Relaxed surfaces of MgPd3 (I4/mmm)

Miller indices refer to the conventional cell with roughly a = 3.9 Å, c = 15.8 Å. A slab's termination, or an adsorbate's site, needn't be the most stable one. Unless it was free, the lattice is the bulk crystal's, which may come from another functional.

A (114) slab (8 Mg and 24 Pd atoms), relaxed in RPBE:
32
Lattice="5.6721 0 0 2.836 9.8209 0 0 0 21.2912" pbc="T T F"
Pd 2.836 1.614 7.213
Mg 5.672 1.636 7.219
Pd 1.436 4.08 7.199
Pd 4.235 4.081 7.2
Pd 2.837 6.545 7.19
Mg 5.673 6.541 7.233
Pd 4.261 8.995 7.193
Pd 7.085 8.995 7.193
Pd 5.673 0.01 9.485
Pd 1.425 2.453 9.507
Pd 4.248 2.453 9.506
Mg 2.836 4.932 9.475
Pd 5.673 4.905 9.472
Pd 4.258 7.365 9.505
Pd 7.087 7.366 9.505
Mg 5.673 9.799 9.468
Pd 1.411 0.816 11.785
Pd 4.26 0.816 11.785
Pd 2.835 3.259 11.806
Mg 5.671 3.292 11.823
Pd 4.257 5.724 11.787
Pd 7.086 5.725 11.787
Mg 2.836 8.158 11.817
Pd 5.672 8.185 11.819
Mg 2.836 1.633 14.072
Pd 5.672 1.655 14.079
Pd 1.411 4.095 14.098
Pd 4.259 4.095 14.098
Pd 2.835 6.545 14.101
Mg 5.671 6.549 14.058
Pd 4.236 9.01 14.092
Pd 7.109 9.009 14.092

A (114) slab with O added as an adsorbate (16 Mg, 1 O and 48 Pd atoms), relaxed in RPBE with the first 32 atoms held:
65
Lattice="2.836 9.8209 0 -11.3441 0 0 0 0 21.2912" pbc="T T F"
Pd -9.908 4.08 5.949
Pd -7.109 4.081 5.95
Pd -4.236 4.08 5.949
Pd -1.437 4.081 5.95
Pd -8.507 6.545 5.94
Pd -2.835 6.545 5.94
Pd -7.083 8.995 5.943
Pd -4.259 8.995 5.943
Pd -1.411 8.995 5.943
Pd 1.413 8.995 5.943
Pd -8.508 1.614 5.963
Mg -5.672 1.636 5.969
Pd -2.836 1.614 5.963
Mg 0 1.636 5.969
Mg -5.671 6.541 5.983
Mg 0.001 6.541 5.983
Pd -5.671 0.01 8.235
Pd 0.001 0.01 8.235
Mg -8.508 4.932 8.225
Pd -5.672 4.905 8.222
Mg -2.836 4.932 8.225
Pd 0 4.905 8.222
Mg -5.671 9.799 8.218
Mg 0.001 9.799 8.218
Pd -9.919 2.453 8.257
Pd -7.096 2.453 8.256
Pd -4.247 2.453 8.257
Pd -1.424 2.453 8.256
Pd -7.086 7.365 8.255
Pd -4.257 7.366 8.255
Pd -1.414 7.365 8.255
Pd 1.415 7.366 8.255
Pd -9.93 0.831 10.523
Pd -7.09 0.826 10.523
Pd -4.253 0.829 10.527
Pd -1.413 0.834 10.526
Pd -7.088 5.735 10.544
Pd -4.256 5.734 10.544
Pd -1.418 5.725 10.529
Pd 1.419 5.724 10.527
Pd -8.496 3.262 10.574
Mg -5.672 3.299 10.567
Pd -2.846 3.264 10.576
Mg 0.001 3.297 10.563
Mg -8.511 8.176 10.555
Pd -5.672 8.186 10.581
Mg -2.833 8.17 10.556
Pd 0.001 8.192 10.564
Mg -8.515 1.64 12.826
Mg -2.833 1.647 12.833
Pd -5.668 1.654 12.803
Pd -0.006 1.665 12.824
Pd -9.951 4.1 12.83
Pd -1.394 4.103 12.832
Pd -8.561 6.584 12.826
Pd -2.784 6.581 12.831
Mg 0.002 6.558 12.808
Pd -7.123 9.038 12.831
Pd -4.23 9.031 12.829
Pd -1.428 9.027 12.833
Pd 1.426 9.037 12.838
Pd -7.155 4.098 12.856
Pd -4.193 4.103 12.858
Mg -5.677 6.632 12.921
O -5.676 4.938 13.971

A (114) slab with O added as an adsorbate (16 Mg, 1 O and 48 Pd atoms), relaxed in RPBE with the first 32 atoms held:
65
Lattice="2.836 9.8209 0 -11.3441 0 0 0 0 21.2912" pbc="T T F"
Pd -9.908 4.08 5.949
Pd -7.109 4.081 5.95
Pd -4.236 4.08 5.949
Pd -1.437 4.081 5.95
Pd -8.507 6.545 5.94
Pd -2.835 6.545 5.94
Pd -7.083 8.995 5.943
Pd -4.259 8.995 5.943
Pd -1.411 8.995 5.943
Pd 1.413 8.995 5.943
Pd -8.508 1.614 5.963
Mg -5.672 1.636 5.969
Pd -2.836 1.614 5.963
Mg 0 1.636 5.969
Mg -5.671 6.541 5.983
Mg 0.001 6.541 5.983
Pd -5.671 0.01 8.235
Pd 0.001 0.01 8.235
Mg -8.508 4.932 8.225
Pd -5.672 4.905 8.222
Mg -2.836 4.932 8.225
Pd 0 4.905 8.222
Mg -5.671 9.799 8.218
Mg 0.001 9.799 8.218
Pd -9.919 2.453 8.257
Pd -7.096 2.453 8.256
Pd -4.247 2.453 8.257
Pd -1.424 2.453 8.256
Pd -7.086 7.365 8.255
Pd -4.257 7.366 8.255
Pd -1.414 7.365 8.255
Pd 1.415 7.366 8.255
Pd -4.257 0.822 10.525
Pd -1.414 0.816 10.523
Pd -8.51 3.255 10.543
Pd -2.831 3.263 10.548
Pd -7.087 5.727 10.541
Pd -4.255 5.728 10.542
Pd -1.416 5.726 10.529
Pd 1.419 5.723 10.526
Pd -9.936 0.798 10.552
Pd -7.08 0.804 10.554
Mg -5.67 3.289 10.568
Mg 0.001 3.289 10.565
Mg -8.502 8.162 10.577
Pd -5.67 8.191 10.563
Mg -2.841 8.167 10.578
Pd 0.001 8.186 10.561
Mg -2.828 1.628 12.812
Mg -8.516 1.657 12.803
Pd -5.65 1.662 12.82
Pd -0.021 1.666 12.814
Pd -9.938 4.085 12.837
Pd -7.093 4.066 12.833
Pd -4.238 4.08 12.839
Pd -1.409 4.099 12.842
Pd -8.561 6.529 12.836
Pd -2.779 6.543 12.84
Mg 0.002 6.561 12.807
Pd -1.43 9.027 12.823
Pd 1.437 9.021 12.825
Mg -5.672 6.45 12.86
Pd -7.135 9.057 12.922
Pd -4.207 9.064 12.928
O -5.671 8.075 13.967

A (114) slab with CO added as an adsorbate (1 C, 16 Mg, 1 O and 48 Pd atoms), relaxed in RPBE with the first 32 atoms held:
66
Lattice="2.836 9.8209 0 -11.3441 0 0 0 0 21.2912" pbc="T T F"
Pd -9.908 4.08 5.949
Pd -7.109 4.081 5.95
Pd -4.236 4.08 5.949
Pd -1.437 4.081 5.95
Pd -8.507 6.545 5.94
Pd -2.835 6.545 5.94
Pd -7.083 8.995 5.943
Pd -4.259 8.995 5.943
Pd -1.411 8.995 5.943
Pd 1.413 8.995 5.943
Pd -8.508 1.614 5.963
Mg -5.672 1.636 5.969
Pd -2.836 1.614 5.963
Mg 0 1.636 5.969
Mg -5.671 6.541 5.983
Mg 0.001 6.541 5.983
Pd -5.671 0.01 8.235
Pd 0.001 0.01 8.235
Mg -8.508 4.932 8.225
Pd -5.672 4.905 8.222
Mg -2.836 4.932 8.225
Pd 0 4.905 8.222
Mg -5.671 9.799 8.218
Mg 0.001 9.799 8.218
Pd -9.919 2.453 8.257
Pd -7.096 2.453 8.256
Pd -4.247 2.453 8.257
Pd -1.424 2.453 8.256
Pd -7.086 7.365 8.255
Pd -4.257 7.366 8.255
Pd -1.414 7.365 8.255
Pd 1.415 7.366 8.255
Pd -9.93 0.827 10.527
Pd -7.081 0.824 10.535
Pd -4.263 0.825 10.538
Pd -1.408 0.829 10.529
Pd -7.089 5.726 10.546
Pd -4.255 5.728 10.548
Pd -1.416 5.732 10.533
Pd 1.418 5.729 10.531
Pd -8.502 3.272 10.562
Mg -5.671 3.302 10.587
Pd -2.838 3.275 10.561
Mg 0.002 3.298 10.565
Mg -8.509 8.169 10.562
Pd -5.674 8.188 10.566
Mg -2.834 8.165 10.557
Pd 0.004 8.199 10.566
Mg -8.529 1.626 12.81
Mg -2.815 1.633 12.809
Pd 0.001 1.663 12.823
Pd -9.928 4.1 12.829
Pd -1.413 4.105 12.829
Pd -8.508 6.547 12.834
Mg -5.677 6.556 12.807
Pd -2.838 6.553 12.837
Mg 0.006 6.551 12.802
Pd -7.111 9.009 12.837
Pd -4.238 9.011 12.826
Pd -1.429 9.013 12.833
Pd 1.433 9.016 12.844
Pd -5.672 1.651 12.915
Pd -7.08 4.084 12.947
Pd -4.265 4.089 12.948
C -5.67 3.257 14.263
O -5.671 3.251 15.455

A (114) slab with CO added as an adsorbate (1 C, 16 Mg, 1 O and 48 Pd atoms), relaxed in RPBE with the first 32 atoms held:
66
Lattice="2.836 9.8209 0 -11.3441 0 0 0 0 21.2912" pbc="T T F"
Pd -9.908 4.08 5.949
Pd -7.109 4.081 5.95
Pd -4.236 4.08 5.949
Pd -1.437 4.081 5.95
Pd -8.507 6.545 5.94
Pd -2.835 6.545 5.94
Pd -7.083 8.995 5.943
Pd -4.259 8.995 5.943
Pd -1.411 8.995 5.943
Pd 1.413 8.995 5.943
Pd -8.508 1.614 5.963
Mg -5.672 1.636 5.969
Pd -2.836 1.614 5.963
Mg 0 1.636 5.969
Mg -5.671 6.541 5.983
Mg 0.001 6.541 5.983
Pd -5.671 0.01 8.235
Pd 0.001 0.01 8.235
Mg -8.508 4.932 8.225
Pd -5.672 4.905 8.222
Mg -2.836 4.932 8.225
Pd 0 4.905 8.222
Mg -5.671 9.799 8.218
Mg 0.001 9.799 8.218
Pd -9.919 2.453 8.257
Pd -7.096 2.453 8.256
Pd -4.247 2.453 8.257
Pd -1.424 2.453 8.256
Pd -7.086 7.365 8.255
Pd -4.257 7.366 8.255
Pd -1.414 7.365 8.255
Pd 1.415 7.366 8.255
Pd -9.932 0.822 10.534
Pd -1.417 0.824 10.531
Pd -8.508 3.269 10.549
Pd -7.086 5.737 10.531
Pd -4.254 5.739 10.546
Pd -1.422 5.738 10.549
Pd 1.409 5.736 10.531
Pd -7.088 0.816 10.551
Pd -4.26 0.817 10.551
Mg -5.676 3.3 10.563
Pd -2.84 3.273 10.55
Mg 0 3.299 10.566
Mg -8.511 8.169 10.556
Pd -5.676 8.202 10.571
Mg -2.839 8.164 10.587
Pd -0.002 8.203 10.574
Mg -2.84 1.649 12.814
Mg -8.516 1.651 12.82
Pd -5.684 1.688 12.813
Pd 0.001 1.67 12.825
Pd -9.938 4.111 12.84
Pd -7.094 4.119 12.839
Pd -4.266 4.112 12.828
Pd -1.416 4.102 12.83
Pd -8.516 6.571 12.837
Mg -5.689 6.555 12.802
Mg 0.006 6.556 12.803
Pd -7.111 9.024 12.828
Pd 1.428 9.033 12.827
Pd -4.248 8.989 12.93
Pd -1.44 8.994 12.929
Pd -2.839 6.548 12.97
C -2.842 8.18 14.282
O -2.842 8.206 15.472
